Relaxed structures: Pnma BaI2(100) on Fdd2 TiP2S6(100)

2 cells of BaI2(100) on 1 of TiP2S6(100), with [010] along [010]; the film is strained by +4.7% and −1.5% in the plane and −1.5% along its normal. The learned potential PET-MAD placed the film on the substrate, for up to three pairs of terminations. DFT then relaxed up to 6 Å on each side of the interface, with the rest of the substrate held and the rest of the film rigid, and the same atoms of each slab alone.

The interface (20 Ba, 40 I, 20 P, 60 S and 10 Ti atoms), relaxed in r2SCAN+rVV10:
150
Lattice="11.07 0 0 -5.535 10.5319 0 0 0 57.6" pbc="T T F"
S 7.407 0.259 7.143
S 8.138 3.623 7.417
P 7.427 1.815 8.242
S 5.141 5.648 8.676
S 5.674 8.954 9.026
S -0.288 1.654 9.16
S 5.776 2.41 9.293
Ti 7.094 4.406 9.301
P 5.964 7.119 9.787
P 8.917 1.783 9.93
S -3.229 6.522 10.245
S 2.419 0.289 10.728
Ti 11.048 0.005 10.913
S 8.623 3.552 10.933
S 2.538 3.619 11.039
S 8.647 0.176 11.124
S 2.896 7.027 11.13
P 4.831 7.132 11.703
P 2.087 1.854 11.942
S 5.469 8.806 12.64
S 0.234 1.638 12.715
S 0.334 5.537 12.691
Ti 2.753 5.269 12.818
S 5.201 5.484 12.797
S 5.335 1.664 12.945
S 0.223 8.876 12.969
P 3.464 1.858 13.678
P 0.696 7.123 13.883
S 7.962 0.273 14.611
S 3.02 3.612 14.593
S 2.557 6.91 14.636
Ti 5.535 0.005 14.735
S -2.557 6.91 14.833
S 3.108 0.273 14.858
S 8.05 3.612 14.876
P -0.696 7.123 15.586
P 7.606 1.858 15.791
S 5.745 1.644 16.544
S 5.875 5.539 16.519
S -0.253 8.878 16.502
Ti -2.768 5.271 16.643
S -0.21 1.644 16.742
S -0.34 5.539 16.767
S 5.788 8.878 16.784
P 8.999 1.858 17.494
P 6.231 7.123 17.7
S 2.427 0.273 18.427
S 8.555 3.612 18.41
S -2.978 6.91 18.452
Ti 0 0.005 18.551
S 8.643 0.273 18.675
S 2.515 3.612 18.693
S 2.978 6.91 18.65
P 4.839 7.123 19.403
P 2.071 1.858 19.608
S 0.34 5.539 20.336
S 5.282 8.878 20.318
S 0.21 1.644 20.361
Ti 2.768 5.271 20.46
S 5.325 1.644 20.558
S 5.195 5.539 20.583
S 0.253 8.878 20.601
P 3.464 1.858 21.311
P 0.708 7.124 21.524
S 3.011 3.619 22.223
S 7.973 0.268 22.316
S 2.581 6.914 22.26
Ti 5.535 0.021 22.372
S 3.111 0.277 22.513
S 8.173 3.607 22.547
S -2.525 6.966 22.516
P -0.654 7.141 23.259
P 7.596 1.886 23.45
S 5.918 5.693 24.023
S 5.674 1.76 24.074
S -0.187 8.902 24.157
Ti -2.764 5.302 24.289
S -0.333 5.554 24.46
S 5.991 9.056 24.775
S -0.432 1.315 25.018
P 8.73 1.846 25.345
P 6.246 7.119 25.411
S 8.367 3.675 26.12
S -2.976 6.814 26.174
S 3.152 7.917 26.229
S 7.876 0.327 26.4
Ti 4.54 9.915 26.502
P 4.759 6.944 27.03
S 4.649 5.119 27.693
S 5.527 8.445 28.221
I -0.464 1.288 28.624
I 4.873 1.528 28.763
I 7.845 4.458 29.813
I 1.819 4.407 29.89
Ba 4.844 5.973 30.749
Ba 7.601 1.142 30.8
Ba 2.251 1.105 30.881
Ba -0.703 5.949 31.456
I -0.635 9.337 31.688
I 4.816 9.353 31.747
I 4.861 3.08 32.825
I -0.719 2.897 32.973
I 2.144 6.676 33.42
I 7.535 6.697 33.409
I 2.074 0.302 34.332
I 7.609 0.302 34.332
Ba 2.073 3.632 35.223
Ba 7.608 3.632 35.223
Ba -0.694 8.899 35.294
Ba 4.841 8.899 35.294
I -0.694 5.57 36.183
I 4.841 5.57 36.183
I -0.692 1.362 37.23
I 4.843 1.362 37.23
I -3.462 8.324 37.662
I 2.073 8.324 37.662
I 2.072 4.112 38.716
I 7.607 4.112 38.716
Ba 2.074 0.783 39.602
Ba 7.609 0.783 39.602
Ba -0.695 6.049 39.675
Ba 4.84 6.049 39.675
I -0.694 9.379 40.562
I 4.841 9.379 40.562
I -0.697 3.055 41.616
I 4.838 3.055 41.616
I -3.462 6.625 42.044
I 2.074 6.625 42.044
I 2.074 0.302 43.093
I 7.609 0.302 43.093
Ba 2.073 3.632 43.984
Ba 7.608 3.632 43.984
Ba -0.694 8.899 44.055
Ba 4.841 8.899 44.055
I -0.694 5.57 44.945
I 4.841 5.57 44.945
I -0.691 1.388 45.854
I 4.844 1.388 45.854
I -3.463 8.23 46.342
I 2.072 8.23 46.342
I 2.071 4.035 47.614
I 7.605 4.035 47.614
Ba 2.076 0.651 48.045
Ba 7.611 0.651 48.045
Ba -0.685 6.481 48.493
Ba 4.85 6.481 48.493
I -0.688 9.938 49.611
I 4.847 9.938 49.611
I -3.453 6.853 50.46
I 2.082 6.853 50.46

The strained slab of Pnma BaI2(100) alone (20 Ba and 40 I atoms), relaxed in r2SCAN+rVV10:
60
Lattice="11.07 0 0 -5.535 10.5319 0 0 0 35.84" pbc="T T F"
I -0.69 1.581 7.103
I 4.845 1.569 7.096
I 2.083 4.677 7.968
I 7.609 4.67 7.977
Ba 2.079 1.235 9.062
Ba 7.61 1.228 9.059
Ba -0.689 5.937 9.494
Ba 4.844 5.942 9.502
I -0.692 9.315 9.961
I 4.843 9.319 9.962
I -0.687 2.988 11.218
I 4.839 2.986 11.216
I -3.457 6.671 11.716
I 2.076 6.672 11.716
I 2.076 0.311 12.619
I 7.611 0.311 12.619
Ba 2.075 3.64 13.51
Ba 7.61 3.64 13.51
Ba -0.692 8.907 13.581
Ba 4.843 8.907 13.581
I -0.692 5.578 14.47
I 4.843 5.578 14.47
I -0.69 1.371 15.517
I 4.845 1.371 15.517
I -3.46 8.332 15.949
I 2.075 8.332 15.949
I 2.074 4.121 17.002
I 7.609 4.121 17.002
Ba 2.076 0.792 17.889
Ba 7.611 0.792 17.889
Ba -0.693 6.058 17.961
Ba 4.842 6.058 17.961
I -0.692 9.387 18.849
I 4.843 9.387 18.849
I -0.695 3.064 19.903
I 4.84 3.064 19.903
I -3.459 6.634 20.331
I 2.076 6.634 20.331
I 2.076 0.311 21.38
I 7.611 0.311 21.38
Ba 2.075 3.64 22.271
Ba 7.61 3.64 22.271
Ba -0.692 8.907 22.342
Ba 4.843 8.907 22.342
I -0.692 5.578 23.231
I 4.843 5.578 23.231
I -0.689 1.397 24.141
I 4.846 1.397 24.141
I -3.46 8.238 24.629
I 2.075 8.238 24.629
I 2.073 4.044 25.9
I 7.608 4.044 25.9
Ba 2.079 0.66 26.332
Ba 7.614 0.66 26.332
Ba -0.682 6.49 26.78
Ba 4.853 6.49 26.78
I -0.686 9.947 27.898
I 4.849 9.947 27.898
I -3.45 6.862 28.747
I 2.085 6.862 28.747

The interface (20 Ba, 40 I, 20 P, 60 S and 10 Ti atoms), relaxed in r2SCAN+rVV10:
150
Lattice="11.07 0 0 -5.535 10.5319 0 0 0 56" pbc="T T F"
S 7.407 0.259 6.585
S 8.138 3.623 6.86
P 7.427 1.815 7.685
S 5.141 5.648 8.118
S 5.674 8.954 8.468
S -0.288 1.654 8.602
S 5.776 2.41 8.736
Ti 7.094 4.406 8.743
P 5.964 7.119 9.23
P 8.917 1.783 9.373
S -3.229 6.522 9.688
S 2.419 0.289 10.171
Ti 11.048 0.005 10.355
S 8.623 3.552 10.375
S 2.538 3.619 10.482
S 8.647 0.176 10.566
S 2.896 7.027 10.573
P 4.831 7.132 11.145
P 2.087 1.854 11.385
S 0.334 5.537 12.133
S 5.469 8.806 12.082
S 0.234 1.638 12.158
S 5.201 5.484 12.239
Ti 2.753 5.269 12.26
S 5.335 1.664 12.387
S 0.223 8.876 12.411
P 3.464 1.858 13.12
P 0.696 7.123 13.325
S 3.02 3.612 14.036
S 7.962 0.273 14.053
S 2.557 6.91 14.078
Ti 5.535 0.005 14.177
S 3.108 0.273 14.301
S 8.05 3.612 14.318
S -2.557 6.91 14.276
P -0.696 7.123 15.029
P 7.606 1.858 15.234
S -0.253 8.878 15.944
S 5.745 1.644 15.986
S 5.875 5.539 15.962
Ti -2.768 5.271 16.085
S -0.21 1.644 16.184
S -0.34 5.539 16.209
S 5.788 8.878 16.227
P 8.999 1.858 16.937
P 6.231 7.123 17.142
S 2.427 0.273 17.87
S 8.555 3.612 17.852
S -2.978 6.91 17.895
Ti 0 0.005 17.994
S 8.643 0.273 18.117
S 2.515 3.612 18.135
S 2.978 6.91 18.093
P 4.839 7.123 18.845
P 2.071 1.858 19.051
S 0.21 1.644 19.803
S 0.34 5.539 19.778
S 5.282 8.878 19.761
Ti 2.768 5.271 19.902
S 5.325 1.644 20.001
S 5.195 5.539 20.026
S 0.253 8.878 20.043
P 3.464 1.858 20.754
P 0.701 7.125 20.962
S 3.011 3.618 21.665
S 2.568 6.913 21.71
Ti 5.531 0.015 21.815
S 7.982 0.233 21.787
S -2.54 6.873 21.905
S 3.111 0.281 21.961
S 8.15 3.581 21.959
P -0.683 7.123 22.679
P 7.619 1.871 22.904
S 5.705 1.722 23.548
S -0.252 8.892 23.584
Ti -2.729 5.253 23.72
S 5.871 8.678 23.701
S 5.877 5.335 23.752
S -0.309 5.555 23.882
S -0.364 1.221 24.235
P 8.846 1.835 24.749
P 6.239 6.985 24.84
Ti 4.437 9.699 25.271
S 8.652 3.673 25.542
S -2.927 6.904 25.491
S 3.148 7.682 25.615
S 8.024 0.368 25.877
P 4.878 7.282 26.618
S 5.648 9.166 27.161
S 4.926 5.862 27.971
I 2.024 2.249 28.53
I -2.177 8.456 28.673
I 7.56 2.554 28.761
I 2.136 9.022 29.212
Ba 2.223 5.713 30.149
Ba 4.927 0.537 30.249
Ba 10.311 0.744 30.206
Ba 7.533 5.815 30.259
I -0.629 4.127 31.106
I 4.843 3.892 31.223
I 5.161 8.155 31.947
I -0.565 8.229 32.391
I 2.072 1.152 32.62
I 7.765 1.22 32.722
I 2.176 5.423 33.705
I 7.711 5.423 33.705
Ba -3.361 8.752 34.596
Ba 2.174 8.752 34.596
Ba -0.593 3.488 34.667
Ba 4.942 3.488 34.667
I 4.943 0.159 35.556
I 10.478 0.159 35.556
I -0.591 6.483 36.603
I 4.944 6.483 36.603
I 2.175 2.913 37.036
I 7.71 2.913 37.036
I -3.361 9.233 38.089
I 2.174 9.233 38.089
Ba 4.942 0.638 39.048
Ba 10.477 0.638 39.048
Ba 2.176 5.904 38.976
Ba 7.711 5.904 38.976
I -0.592 3.968 39.935
I 4.943 3.968 39.935
I -0.595 8.176 40.99
I 4.94 8.176 40.99
I 2.175 1.214 41.418
I 7.71 1.214 41.418
I 2.176 5.423 42.467
I 7.711 5.423 42.467
Ba -0.593 3.488 43.428
Ba 4.942 3.488 43.428
Ba -3.361 8.752 43.358
Ba 2.174 8.752 43.358
I 4.943 0.159 44.318
I 10.478 0.159 44.318
I -0.596 6.412 45.408
I 4.939 6.412 45.408
I 2.173 2.918 45.938
I 7.708 2.918 45.938
I -3.367 9.319 46.856
I 2.168 9.319 46.856
Ba 4.935 0.631 47.69
Ba 10.47 0.631 47.69
Ba 2.167 5.962 47.947
Ba 7.702 5.962 47.947
I -0.599 3.812 49.105
I 4.936 3.812 49.105
I -0.593 7.916 49.437
I 4.942 7.916 49.437

The strained slab of Pnma BaI2(100) alone (20 Ba and 40 I atoms), relaxed in r2SCAN+rVV10:
60
Lattice="11.07 0 0 -5.535 10.5319 0 0 0 34.56" pbc="T T F"
I 2.196 2.716 6.868
I 7.726 2.714 6.868
I -3.342 9.075 7.222
I 2.197 9.071 7.223
Ba 4.962 0.723 8.326
Ba 10.496 0.729 8.331
Ba 2.194 5.893 8.579
Ba 7.725 5.897 8.58
I -0.576 4.08 9.437
I 4.962 4.074 9.437
I -0.573 8.224 10.378
I 4.965 8.226 10.374
I 2.201 1.197 10.882
I 7.723 1.195 10.882
I 2.196 5.454 11.967
I 7.731 5.454 11.967
Ba -0.573 3.519 12.928
Ba 4.962 3.519 12.928
Ba -3.34 8.784 12.858
Ba 2.195 8.784 12.858
I 4.963 0.19 13.818
I 10.498 0.19 13.818
I -0.57 6.515 14.865
I 4.965 6.515 14.865
I 2.195 2.944 15.297
I 7.73 2.944 15.297
I -3.341 9.264 16.351
I 2.194 9.264 16.351
Ba 2.196 5.935 17.237
Ba 7.731 5.935 17.237
Ba 4.962 0.67 17.309
Ba 10.497 0.67 17.309
I -0.572 3.999 18.197
I 4.963 3.999 18.197
I -0.575 8.207 19.251
I 4.96 8.207 19.251
I 2.195 1.245 19.679
I 7.73 1.245 19.679
I 2.196 5.454 20.728
I 7.731 5.454 20.728
Ba -3.34 8.784 21.619
Ba 2.195 8.784 21.619
Ba -0.573 3.519 21.69
Ba 4.962 3.519 21.69
I 4.963 0.19 22.579
I 10.498 0.19 22.579
I -0.576 6.443 23.67
I 4.959 6.443 23.67
I 2.193 2.95 24.2
I 7.728 2.95 24.2
I -3.347 9.351 25.117
I 2.188 9.351 25.117
Ba 4.955 0.662 25.951
Ba 10.49 0.662 25.951
Ba 2.187 5.994 26.209
Ba 7.722 5.994 26.209
I -0.579 3.843 27.366
I 4.956 3.843 27.366
I -0.573 7.947 27.699
I 4.962 7.947 27.699
